Relaxed structures from a DFT study of the (31-44) twin boundary in WC-type TaN

They can include metastable forms and reference structures, such as a clean host or a free molecule. Learned potentials proposed many of the starting structures, and made any amorphous part.

One form of the boundary (48 N and 48 Ta atoms), relaxed in r2SCAN:
96
Lattice="4.1164 0 0 -2.0216 10.3784 0 0 0 25.6222" pbc="T T T"
Ta 1.469 9.983 0.216
N -0.583 9.154 0.358
Ta 0.437 2.312 0.796
N 2.495 1.486 0.948
Ta 1.505 5.012 1.273
N -0.554 4.176 1.459
Ta 2.532 7.695 1.711
N 0.483 6.867 1.89
Ta 1.46 0.016 2.234
N 1.5 9.567 2.383
Ta 2.562 2.728 2.826
N 0.491 1.895 2.999
Ta -0.485 5.421 3.296
N 1.565 4.582 3.483
Ta 0.504 8.112 3.716
N 2.586 7.285 3.889
Ta 3.514 0.405 4.253
N -0.538 9.916 4.29
N 2.685 2.324 4.891
Ta 0.604 3.204 4.988
Ta 1.639 5.851 5.317
N -0.356 5.081 5.4
Ta -1.54 8.568 5.707
N 0.596 7.73 5.851
N 1.525 10.326 6.287
Ta 2.746 1.764 6.841
N 0.714 2.453 7.084
Ta -0.313 6.22 7.262
Ta 0.319 9.286 7.55
Ta 1.698 3.964 8.356
N 0.679 7.453 8.488
N -0.311 4.752 8.702
Ta 0.707 1.182 8.894
N 2.757 2.06 9.088
Ta 1.805 8.786 9.618
N -0.278 9.695 9.7
Ta 0.641 6.204 10.087
Ta -0.371 3.506 10.444
N 2.749 7.016 10.385
N 1.684 4.332 10.644
Ta 2.726 0.792 10.972
N 0.656 1.626 11.125
Ta -0.346 8.47 11.599
N 1.716 9.312 11.744
Ta 2.685 5.773 12.082
N 0.633 6.602 12.266
Ta 1.652 3.082 12.497
N -0.406 3.908 12.68
Ta 0.626 0.395 13.027
N 2.678 1.224 13.169
Ta 1.658 8.066 13.607
N -0.401 8.892 13.759
Ta 0.59 5.367 14.084
N 2.649 6.203 14.27
Ta -0.437 2.684 14.522
N 1.612 3.511 14.701
Ta 0.634 10.362 15.045
N 0.595 0.811 15.194
Ta -0.467 7.65 15.637
N 1.604 8.483 15.811
Ta 2.58 4.957 16.107
N 0.53 5.796 16.294
Ta 1.591 2.267 16.527
N -0.491 3.094 16.7
N 2.633 0.462 17.102
Ta -1.419 9.973 17.064
N -0.59 8.054 17.702
Ta 1.491 7.175 17.799
Ta 0.456 4.527 18.128
N 2.451 5.298 18.211
Ta 3.634 1.811 18.518
N 1.498 2.649 18.662
N 0.57 0.052 19.098
Ta -0.651 8.614 19.652
N 1.381 7.925 19.895
Ta 2.408 4.158 20.074
Ta 1.776 1.092 20.361
Ta 0.396 6.414 21.167
N 1.416 2.925 21.299
N 2.406 5.626 21.513
Ta 1.388 9.197 21.705
N -0.663 8.318 21.899
Ta 0.29 1.592 22.43
N 2.373 0.683 22.511
Ta 1.454 4.174 22.898
N -0.654 3.363 23.196
Ta 2.466 6.873 23.256
N 0.411 6.046 23.456
Ta -0.631 9.586 23.783
N 1.439 8.753 23.936
Ta 2.441 1.908 24.41
N 0.378 1.066 24.556
Ta -0.591 4.605 24.893
N 1.462 3.776 25.077
Ta 0.443 7.296 25.308
N 2.501 6.471 25.491

One form of the boundary (50 N and 50 Ta atoms), relaxed in r2SCAN:
100
Lattice="4.1164 0 0 -2.0216 10.3784 0 0 0 26.7779" pbc="T T T"
Ta 1.333 7.537 0.168
N -0.726 6.7 0.333
Ta -1.717 10.248 0.702
N 0.341 9.422 0.854
Ta 1.352 2.561 1.234
N 3.418 1.734 1.405
Ta 2.378 5.238 1.709
N 0.33 4.417 1.891
Ta -0.698 7.943 2.165
N 1.359 7.088 2.314
Ta 2.431 0.287 2.737
N -1.656 9.828 2.871
Ta 3.478 2.987 3.288
N 1.425 2.151 3.465
Ta 0.334 5.677 3.744
N 2.426 4.849 3.886
Ta 1.36 8.35 4.074
N -0.671 7.505 4.264
N 0.596 10.239 4.771
Ta 0.514 0.741 4.946
Ta 1.489 3.439 5.318
N -0.473 2.673 5.398
Ta 2.335 6.324 5.837
N 0.395 5.3 5.86
Ta 0.946 9.361 6.579
N -1.157 10.197 6.835
Ta -0.638 4.034 7.281
N 2.028 7.63 7.331
Ta 1.812 1.416 7.96
N -0.184 2.191 8.292
Ta -1.184 9.006 8.607
N 0.861 9.855 8.752
Ta 1.89 6.369 8.992
N -0.137 7.182 9.313
Ta 0.854 3.641 9.544
N 2.932 4.488 9.659
Ta 3.887 0.967 10.039
N 1.849 1.785 10.2
Ta 0.833 8.625 10.591
N -1.223 9.467 10.758
Ta -0.213 5.939 11.044
N 1.852 6.758 11.232
Ta 2.857 3.257 11.54
N 0.803 4.08 11.718
Ta 1.796 0.548 12.068
N -0.256 1.376 12.225
Ta -1.271 8.224 12.598
N 0.786 9.053 12.765
Ta 1.807 5.537 13.08
N -0.252 6.366 13.25
Ta 0.762 2.841 13.557
N 2.821 3.678 13.722
Ta 3.812 0.13 14.091
N 1.754 0.956 14.243
Ta 0.743 7.818 14.623
N -1.323 8.644 14.794
Ta -0.284 5.14 15.098
N 1.765 5.962 15.28
Ta 2.793 2.436 15.554
N 0.736 3.29 15.703
Ta -0.336 10.091 16.126
N 3.751 0.551 16.26
Ta -1.383 7.391 16.677
N 0.67 8.228 16.854
Ta 1.761 4.701 17.133
N -0.331 5.53 17.275
Ta 0.734 2.029 17.463
N 2.766 2.874 17.653
N 1.499 0.14 18.16
Ta 1.581 9.638 18.335
Ta 0.606 6.939 18.707
N 2.568 7.706 18.787
Ta -0.24 4.055 19.226
N 1.7 5.078 19.249
Ta 1.149 1.017 19.968
N 3.252 0.182 20.224
N 0.067 2.749 20.72
Ta 2.732 6.344 20.67
Ta 0.283 8.963 21.349
N 2.279 8.188 21.681
Ta 3.279 1.373 21.996
N 1.234 0.524 22.141
Ta 0.205 4.009 22.381
N 2.232 3.197 22.702
Ta 1.241 6.737 22.933
N -0.837 5.891 23.048
Ta -1.793 9.411 23.428
N 0.246 8.593 23.589
Ta 1.262 1.754 23.98
N 3.318 0.911 24.147
Ta 2.308 4.439 24.433
N 0.243 3.621 24.621
Ta -0.763 7.121 24.929
N 1.292 6.299 25.107
Ta 0.298 9.831 25.457
N 2.351 9.002 25.614
Ta 3.366 2.154 25.987
N 1.309 1.325 26.154
Ta 0.287 4.841 26.469
N 2.347 4.013 26.639

One form of the boundary (52 N and 52 Ta atoms), relaxed in r2SCAN:
104
Lattice="4.1164 0 0 -2.0216 10.3784 0 0 0 27.182" pbc="T T T"
Ta 1.295 7.515 0.139
N -0.763 6.676 0.301
Ta -1.758 10.219 0.678
N 0.302 9.393 0.834
Ta 1.317 2.525 1.196
N 3.383 1.699 1.371
Ta 2.344 5.208 1.654
N 0.297 4.381 1.839
Ta -0.75 7.915 2.143
N 1.315 7.076 2.285
Ta 2.387 0.255 2.723
N -1.711 9.806 2.882
Ta 3.462 2.942 3.25
N 1.389 2.111 3.441
Ta 0.31 5.645 3.648
N 2.399 4.799 3.826
Ta 1.264 8.326 4.139
N -0.743 7.447 4.184
N 0.499 10.204 4.775
Ta 0.451 0.656 4.864
Ta 1.487 3.42 5.285
N -0.489 2.641 5.403
Ta 2.342 6.155 5.595
N 0.382 5.309 5.806
Ta 0.907 9.555 6.698
N -1.146 10.349 6.946
Ta -0.525 3.954 7.26
Ta 0.118 6.862 7.297
N 1.614 3.344 7.443
N 2.13 7.552 7.421
Ta 1.784 1.408 8.179
N -0.228 2.166 8.514
Ta -1.151 9.076 8.71
N 0.89 9.895 8.911
Ta 2.001 6.351 9.228
N -0.065 7.22 9.416
Ta 0.874 3.7 9.666
N 2.971 4.519 9.93
Ta 3.894 0.985 10.22
N 1.837 1.808 10.372
Ta 0.875 8.664 10.746
N -1.189 9.489 10.909
Ta -0.147 5.963 11.227
N 1.901 6.804 11.407
Ta 2.888 3.288 11.71
N 0.831 4.104 11.885
Ta 1.824 0.575 12.242
N -0.227 1.406 12.404
Ta -1.229 8.259 12.759
N 0.823 9.087 12.931
Ta 1.849 5.568 13.245
N -0.211 6.402 13.418
Ta 0.8 2.864 13.729
N 2.857 3.703 13.892
Ta 3.853 0.16 14.269
N 1.792 0.986 14.425
Ta 0.778 7.854 14.787
N -1.288 8.68 14.962
Ta -0.249 5.171 15.245
N 1.798 5.997 15.43
Ta 2.845 2.463 15.734
N 0.78 3.302 15.876
Ta -0.293 10.124 16.314
N 3.806 0.573 16.473
Ta -1.367 7.436 16.841
N 0.706 8.267 17.032
Ta 1.785 4.733 17.239
N -0.304 5.579 17.417
Ta 0.831 2.052 17.73
N 2.837 2.931 17.775
N 1.596 0.174 18.366
Ta 1.644 9.722 18.455
Ta 0.608 6.958 18.876
N 2.584 7.738 18.994
Ta -0.247 4.223 19.186
N 1.713 5.069 19.397
Ta 1.187 0.823 20.289
N 3.241 0.03 20.537
Ta 1.976 3.517 20.888
Ta 2.62 6.425 20.851
N -0.035 2.827 21.012
N 0.481 7.035 21.034
Ta 0.31 8.97 21.77
N 2.323 8.213 22.105
Ta 3.245 1.302 22.301
N 1.205 0.483 22.501
Ta 0.094 4.028 22.818
N 2.159 3.159 23.007
Ta 1.221 6.679 23.257
N -0.877 5.859 23.521
Ta -1.799 9.393 23.811
N 0.258 8.57 23.963
Ta 1.22 1.715 24.337
N 3.284 0.889 24.5
Ta 2.242 4.416 24.818
N 0.193 3.575 24.998
Ta -0.793 7.091 25.301
N 1.264 6.275 25.476
Ta 0.271 9.803 25.833
N 2.322 8.973 25.995
Ta 3.324 2.12 26.35
N 1.272 1.291 26.522
Ta 0.246 4.81 26.836
N 2.305 3.976 27.009

One form of the boundary (102 N and 102 Ta atoms), relaxed in r2SCAN:
204
Lattice="8.2328 0 0 2.0948 10.3784 0 0 0 27.3598" pbc="T T T"
Ta 5.553 7.446 0.201
Ta 9.676 7.444 0.202
N 3.496 6.607 0.366
N 7.619 6.607 0.37
Ta 2.498 10.138 0.731
Ta 6.615 10.142 0.73
N 4.556 9.319 0.877
N 8.675 9.32 0.886
Ta 1.465 2.442 1.258
Ta 5.58 2.439 1.253
N 3.522 1.613 1.421
N 7.639 1.612 1.432
Ta 2.488 5.141 1.727
Ta 6.615 5.141 1.724
N 4.564 4.307 1.893
N 8.679 4.315 1.916
Ta 3.511 7.848 2.211
Ta 7.637 7.844 2.205
N 5.584 7.006 2.34
N 1.461 7.005 2.366
Ta 2.521 0.172 2.784
Ta 6.653 0.171 2.797
N 2.546 9.715 2.942
N 6.676 9.726 2.928
Ta 3.596 2.867 3.274
Ta 7.719 2.871 3.291
N 1.531 2.027 3.477
N 5.659 2.021 3.466
Ta 4.581 5.571 3.707
Ta 8.691 5.58 3.758
N 2.55 4.752 3.893
N 6.671 4.758 3.887
Ta 9.662 8.236 4.201
Ta 5.561 8.262 4.153
N 3.547 7.39 4.285
N 7.647 7.374 4.261
N 4.776 10.138 4.858
N 8.898 10.099 4.878
Ta 0.607 0.644 5.001
Ta 4.691 0.607 4.967
N 3.745 2.528 5.338
Ta 1.608 3.332 5.302
Ta 5.74 3.327 5.276
N 7.868 2.552 5.394
N 4.683 5.153 5.756
Ta 2.583 6.108 5.793
Ta 6.519 6.203 5.769
N 8.836 5.26 5.936
Ta 5.144 9.317 6.723
Ta 9.128 9.42 6.798
N 2.992 10.214 7.013
N 7.051 10.29 7.033
Ta 3.771 3.713 7.143
Ta 7.812 3.834 7.198
N 2.173 7.493 7.49
N 6.255 7.554 7.539
Ta 8.428 6.75 7.703
Ta 1.732 1.431 8.186
Ta 5.862 1.43 8.202
N 4.663 5.08 8.322
N 7.99 2.25 8.538
N 3.855 2.236 8.563
Ta 2.861 5.919 8.77
Ta 2.906 9.033 8.809
Ta 7.002 9.077 8.837
N 4.909 9.914 8.964
N 9.06 9.922 8.991
Ta 5.897 6.397 9.332
N 7.871 7.289 9.616
N 3.956 7.331 9.688
Ta 8.949 3.778 9.804
Ta 4.818 3.737 9.9
N 6.909 4.601 10.139
N 2.773 4.55 10.225
Ta 3.796 1.044 10.314
Ta 7.925 1.045 10.297
N 1.73 1.884 10.465
N 5.867 1.877 10.472
Ta 4.875 8.744 10.889
Ta 8.99 8.695 10.872
N 2.796 9.555 11.012
N 6.929 9.566 11.032
Ta 7.933 6.056 11.376
Ta 3.774 6.069 11.454
N 5.873 6.865 11.572
N 1.742 6.906 11.675
Ta 2.729 3.331 11.884
Ta 6.868 3.353 11.864
N 8.908 4.192 12.032
N 4.805 4.171 12.066
Ta 1.693 0.648 12.365
Ta 5.821 0.642 12.36
N 3.76 1.466 12.53
N 7.877 1.468 12.52
Ta 2.735 8.342 12.918
Ta 6.87 8.334 12.899
N 4.807 9.169 13.066
N 8.92 9.175 13.057
Ta 5.816 5.644 13.404
Ta 1.684 5.657 13.416
N 3.747 6.485 13.593
N 7.864 6.472 13.57
Ta 0.652 2.934 13.881
Ta 4.774 2.933 13.881
N 2.709 3.771 14.05
N 6.831 3.772 14.046
Ta 3.713 0.236 14.41
Ta 7.83 0.241 14.411
N 1.652 1.058 14.566
N 5.771 1.059 14.557
Ta 4.748 7.939 14.933
Ta 8.863 7.936 14.938
N 2.688 8.766 15.111
N 6.806 8.765 15.101
Ta 3.713 5.238 15.404
Ta 7.839 5.238 15.407
N 1.649 6.063 15.596
N 5.764 6.071 15.573
Ta 2.691 2.534 15.885
Ta 6.817 2.53 15.89
N 4.743 3.372 16.02
N 8.866 3.373 16.046
Ta 3.674 10.208 16.477
Ta 7.807 10.206 16.464
N 3.652 0.653 16.608
N 7.782 0.663 16.622
Ta 2.609 7.507 16.971
Ta 6.732 7.511 16.954
N 4.668 8.358 17.146
N 8.797 8.352 17.157
Ta 1.637 4.798 17.437
Ta 5.747 4.808 17.387
N 3.657 5.62 17.567
N 7.778 5.626 17.572
Ta 4.767 2.116 17.833
Ta 0.666 2.143 17.881
N 2.681 3.004 17.94
N 6.781 2.989 17.965
N 5.552 0.24 18.537
N 1.43 0.28 18.558
Ta 5.637 9.771 18.647
Ta 9.721 9.735 18.681
Ta 8.719 7.046 18.982
Ta 4.588 7.051 18.955
N 6.583 7.85 19.018
N 2.459 7.826 19.074
Ta 3.809 4.175 19.448
N 5.644 5.226 19.436
Ta 7.745 4.27 19.473
N 1.491 5.119 19.616
Ta 5.184 1.062 20.403
Ta 1.199 0.959 20.478
N 3.277 0.089 20.713
N 7.336 0.164 20.693
Ta 6.556 6.666 20.823
Ta 2.515 6.545 20.878
N 4.073 2.824 21.219
N 8.155 2.885 21.17
Ta 1.9 3.628 21.383
Ta 4.466 8.949 21.882
Ta 8.596 8.948 21.866
N 5.664 5.299 22.002
N 2.338 8.129 22.218
N 6.473 8.143 22.243
Ta 7.467 4.46 22.45
Ta 3.325 1.301 22.517
Ta 7.422 1.346 22.489
N 5.418 0.464 22.644
N 1.268 0.456 22.671
Ta 4.43 3.982 23.012
N 2.456 3.089 23.296
N 6.372 3.048 23.368
Ta 1.378 6.6 23.484
Ta 5.509 6.641 23.58
N 3.419 5.777 23.819
N 7.555 5.828 23.905
Ta 2.402 9.334 23.977
Ta 6.531 9.334 23.994
N 8.598 8.494 24.145
N 4.46 8.501 24.152
Ta 5.452 1.635 24.569
Ta 1.338 1.683 24.552
N 3.398 0.812 24.712
N 7.532 0.823 24.692
Ta 2.395 4.323 25.056
Ta 6.554 4.31 25.134
N 4.455 3.513 25.252
N 8.585 3.472 25.354
Ta 3.46 7.025 25.544
Ta 7.599 7.048 25.564
N 1.42 6.187 25.712
N 5.522 6.208 25.746
Ta 4.507 9.736 26.04
Ta 8.634 9.73 26.045
N 2.451 8.91 26.199
N 6.568 8.913 26.21
Ta 3.457 2.044 26.579
Ta 7.593 2.036 26.598
N 1.408 1.204 26.737
N 5.521 1.21 26.746
Ta 4.511 4.735 27.084
Ta 8.643 4.721 27.096
N 2.463 3.907 27.25
N 6.581 3.893 27.273

The cleaved cell (52 N and 52 Ta atoms, net moment 0.5 μB), relaxed in r2SCAN:
104
Lattice="4.1164 0 0 -2.0216 10.3784 0 0 0 40.182" pbc="T T F"
N -0.309 5.373 6.798
Ta 1.752 5.416 7.188
Ta 0.875 9.547 7.643
N -0.954 10.373 7.831
Ta -0.159 7.064 8.09
N 1.66 3.61 8.245
N 1.908 7.549 8.197
Ta -0.41 4.174 8.619
Ta 1.864 1.491 9.054
N -0.133 2.225 9.455
Ta -1.154 9.138 9.612
N 0.904 9.938 9.755
Ta 1.887 6.36 10.055
N -0.13 7.244 10.257
Ta 0.928 3.647 10.737
N 2.988 4.52 10.765
Ta -0.172 0.991 11.136
N 1.912 1.784 11.289
Ta 0.872 8.668 11.626
N -1.176 9.496 11.802
Ta -0.172 5.987 12.111
N 1.879 6.8 12.293
Ta 2.921 3.28 12.661
N 0.85 4.122 12.833
Ta 1.856 0.571 13.155
N -0.199 1.4 13.318
Ta -1.224 8.26 13.655
N 0.836 9.086 13.824
Ta 1.852 5.578 14.152
N -0.21 6.408 14.31
Ta 0.825 2.863 14.657
N 2.877 3.707 14.815
Ta 3.874 0.156 15.181
N 1.814 0.983 15.335
Ta 0.789 7.856 15.69
N -1.273 8.678 15.86
Ta -0.237 5.173 16.155
N 1.811 5.999 16.334
Ta 2.865 2.462 16.653
N 0.798 3.303 16.79
Ta -0.273 10.121 17.224
N 3.826 0.571 17.382
Ta -1.353 7.436 17.748
N 0.722 8.265 17.935
Ta 1.8 4.734 18.15
N -0.289 5.58 18.323
Ta 0.85 2.05 18.646
N 2.856 2.931 18.691
N 1.62 0.171 19.273
Ta 1.666 9.721 19.363
Ta 0.624 6.96 19.785
N 2.601 7.738 19.899
Ta -0.229 4.226 20.098
N 1.73 5.071 20.307
Ta 1.206 0.818 21.197
N 3.26 0.027 21.448
Ta 1.991 3.515 21.794
Ta 2.635 6.424 21.761
N -0.02 2.829 21.918
N 0.497 7.034 21.943
Ta 0.329 8.97 22.678
N 2.34 8.212 23.016
Ta 3.263 1.302 23.206
N 1.222 0.483 23.409
Ta 0.11 4.032 23.725
N 2.174 3.162 23.914
Ta 1.238 6.682 24.171
N -0.859 5.864 24.438
Ta -1.781 9.391 24.72
N 0.274 8.569 24.876
Ta 1.235 1.715 25.238
N 3.299 0.887 25.403
Ta 2.256 4.42 25.727
N 0.208 3.58 25.904
Ta -0.774 7.093 26.222
N 1.282 6.281 26.398
Ta 0.289 9.797 26.738
N 2.34 8.968 26.91
Ta 3.336 2.121 27.243
N 1.284 1.284 27.415
Ta 0.257 4.821 27.75
N 2.318 3.987 27.916
Ta 1.321 7.514 28.254
N -0.734 6.691 28.42
Ta -1.739 10.207 28.758
N 0.323 9.378 28.93
Ta 1.318 2.525 29.245
N 3.389 1.689 29.422
Ta 2.347 5.219 29.765
N 0.303 4.403 29.923
Ta -0.692 7.914 30.289
N 1.364 7.089 30.464
Ta 2.397 0.232 30.787
N -1.691 9.795 30.969
Ta 3.442 2.942 31.261
N 1.386 2.126 31.443
N 2.399 4.736 31.84
Ta 0.28 5.615 31.804
Ta 1.327 8.36 32.295
N -0.538 7.48 32.382
Ta 0.341 0.712 32.78
N 0.564 10.19 32.886
Ta 1.378 3.404 33.202
N -0.439 2.559 33.384

The cleaved cell (52 N and 52 Ta atoms, net moment 1.6 μB), relaxed in r2SCAN:
104
Lattice="4.1164 0 0 -2.0216 10.3784 0 0 0 40.182" pbc="T T F"
Ta 0.897 9.53 6.997
N -0.938 10.308 7.115
Ta -0.09 6.973 7.421
N 1.608 3.493 7.701
N 1.958 7.685 7.663
Ta -0.522 4.173 7.838
Ta 1.833 1.51 8.369
N -0.215 2.189 8.736
Ta -1.143 9.113 8.94
N 0.927 9.897 9.095
Ta 1.911 6.375 9.356
N -0.127 7.235 9.558
Ta 0.905 3.672 9.952
N 2.983 4.524 10.052
Ta 3.916 0.984 10.432
N 1.876 1.787 10.58
Ta 0.865 8.661 10.943
N -1.187 9.49 11.118
Ta -0.17 5.967 11.405
N 1.883 6.797 11.59
Ta 2.899 3.279 11.934
N 0.836 4.116 12.115
Ta 1.836 0.569 12.451
N -0.218 1.402 12.614
Ta -1.233 8.252 12.957
N 0.823 9.081 13.133
Ta 1.842 5.57 13.442
N -0.218 6.401 13.612
Ta 0.807 2.862 13.941
N 2.861 3.703 14.103
Ta 3.858 0.154 14.476
N 1.797 0.981 14.631
Ta 0.776 7.851 14.988
N -1.287 8.675 15.163
Ta -0.25 5.17 15.447
N 1.798 5.995 15.631
Ta 2.849 2.46 15.942
N 0.783 3.3 16.083
Ta -0.289 10.119 16.518
N 3.81 0.569 16.679
Ta -1.367 7.433 17.044
N 0.707 8.264 17.235
Ta 1.786 4.732 17.442
N -0.304 5.577 17.62
Ta 0.835 2.049 17.936
N 2.84 2.929 17.982
N 1.601 0.171 18.57
Ta 1.647 9.719 18.66
Ta 0.609 6.956 19.079
N 2.585 7.734 19.197
Ta -0.245 4.221 19.389
N 1.714 5.067 19.601
Ta 1.193 0.818 20.494
N 3.246 0.026 20.743
Ta 1.978 3.514 21.092
Ta 2.62 6.422 21.054
N -0.033 2.827 21.216
N 0.482 7.033 21.237
Ta 0.313 8.967 21.976
N 2.325 8.21 22.312
Ta 3.249 1.3 22.504
N 1.208 0.481 22.707
Ta 0.098 4.028 23.022
N 2.162 3.158 23.211
Ta 1.225 6.679 23.466
N -0.872 5.86 23.732
Ta -1.797 9.39 24.017
N 0.259 8.568 24.172
Ta 1.222 1.713 24.539
N 3.285 0.886 24.703
Ta 2.245 4.416 25.023
N 0.196 3.576 25.203
Ta -0.789 7.09 25.514
N 1.268 6.276 25.689
Ta 0.272 9.798 26.038
N 2.324 8.968 26.205
Ta 3.323 2.117 26.547
N 1.27 1.285 26.72
Ta 0.251 4.814 27.042
N 2.308 3.981 27.211
Ta 1.304 7.513 27.542
N -0.753 6.68 27.708
Ta -1.761 10.207 28.062
N 0.302 9.383 28.226
Ta 1.308 2.526 28.562
N 3.374 1.692 28.734
Ta 2.352 5.22 29.044
N 0.304 4.386 29.219
Ta -0.731 7.912 29.564
N 1.34 7.097 29.722
Ta 2.366 0.229 30.096
N -1.716 9.782 30.268
Ta 3.425 2.928 30.588
N 1.36 2.113 30.768
Ta 0.358 5.635 31.06
N 2.417 4.82 31.242
N -0.683 7.43 31.64
Ta 1.315 8.311 31.604
Ta 0.273 0.684 32.102
N 0.503 10.175 32.189
Ta 1.368 3.396 32.581
N 3.602 2.509 32.679
Ta 2.407 6.095 33.001
N 0.592 5.252 33.185
